Relaxed surfaces of ErAgTe2 (P3m1)

Miller indices refer to the conventional cell with roughly a = 4.3 Å, c = 7.3 Å. A slab's termination, or an adsorbate's site, needn't be the most stable one. Unless it was free, the lattice is the bulk crystal's, which may come from another functional.

A (10-12) slab (6 Ag, 6 Er and 12 Te atoms), relaxed in r2SCAN with the first 8 atoms held:
24
Lattice="4.441 0 0 0 10.6377 0 0 0 29.2408" pbc="T T F"
Te 2.221 8.111 12.953
Er 0 10.145 13.227
Te 2.221 1.666 13.631
Ag 0 3.435 13.627
Te 0 5.33 15.61
Er 2.221 7.364 15.883
Ag 2.221 0.654 16.283
Te 0 9.523 16.288
Te 2.221 3.095 7.661
Te 2.221 7.235 7.93
Er 0 5.033 8.238
Ag 0 8.309 9.308
Te 0 0.262 10.29
Er 2.221 2.31 10.536
Ag 2.221 6.563 10.632
Te 0 4.565 11.104
Te 2.221 2.671 18.128
Er 0 4.706 18.575
Te 2.221 6.921 18.948
Ag 0 8.849 19.061
Er 2.221 1.686 20.896
Ag 2.221 5.127 20.967
Te 0 10.411 21.261
Te 0 3.783 21.778

A (11-20) slab (7 Ag, 7 Er and 14 Te atoms), relaxed in r2SCAN:
28
Lattice="7.348 0 0 0 7.692 0 0 0 28.603" pbc="T T F"
Te 1.461 2.51 7.372
Te 5.724 5.366 7.562
Er 7.287 0.062 8.169
Ag 3.326 4.32 8.408
Ag 2.875 1.464 9.486
Er 7.298 3.939 9.666
Te 1.877 6.42 9.9
Te 5.601 1.421 10.076
Te 1.769 2.574 11.996
Te 5.806 5.143 12.087
Er 0.004 0.02 12.183
Ag 3.075 5.062 12.165
Ag 2.945 1.449 14.302
Te 5.723 1.358 14.302
Er 0.096 3.864 14.302
Te 1.857 6.467 14.302
Er 0.004 0.02 16.42
Ag 3.075 5.062 16.438
Te 5.806 5.143 16.516
Te 1.769 2.574 16.607
Te 5.601 1.421 18.527
Te 1.877 6.42 18.703
Er 7.298 3.939 18.937
Ag 2.875 1.464 19.117
Ag 3.326 4.32 20.195
Er 7.287 0.062 20.434
Te 5.724 5.366 21.041
Te 1.461 2.51 21.231

A (0001) slab (4 Ag, 4 Er and 8 Te atoms), relaxed in r2SCAN with the first 8 atoms held:
16
Lattice="4.441 0 0 0 7.692 0 0 0 29.9761" pbc="T T F"
Er 0 0 11.986
Er 2.221 3.846 11.986
Te 2.221 1.282 13.769
Te 0 5.128 13.769
Ag 0 2.564 14.988
Ag 2.221 6.41 14.988
Te 0 2.564 17.731
Te 2.221 6.41 17.731
Ag 2.221 3.94 9.104
Te 0 2.518 10.158
Te 2.221 6.466 10.277
Er 0 7.687 19.325
Er 2.221 3.894 19.448
Te 0 5.25 21.138
Te 2.221 1.052 21.228
Ag 0 2.587 21.427

A (10-11) slab (5 Ag, 5 Er and 10 Te atoms), relaxed in r2SCAN with the first 7 atoms held:
20
Lattice="4.441 0 0 2.2205 8.2937 0 0 0 30.1819" pbc="T T F"
Er 2.221 4.718 11.927
Te 4.441 2.704 12.319
Ag 4.441 6.784 14.455
Te 2.221 5.109 15.026
Er 4.441 2.935 15.334
Te 2.221 0.92 15.727
Ag 2.221 5 17.862
Te 4.44 0.175 7.85
Te 2.224 4.457 8.85
Er 4.442 6.541 8.824
Ag 2.219 1.673 8.948
Ag 4.441 0.498 10.637
Te 4.44 7.039 11.658
Te 4.441 3.379 18.39
Er 2.222 1.255 18.841
Te 2.224 7.509 18.885
Ag 4.442 3.248 21.381
Te 2.222 1.465 21.838
Er 2.225 7.496 21.831
Te 4.446 5.713 22.576
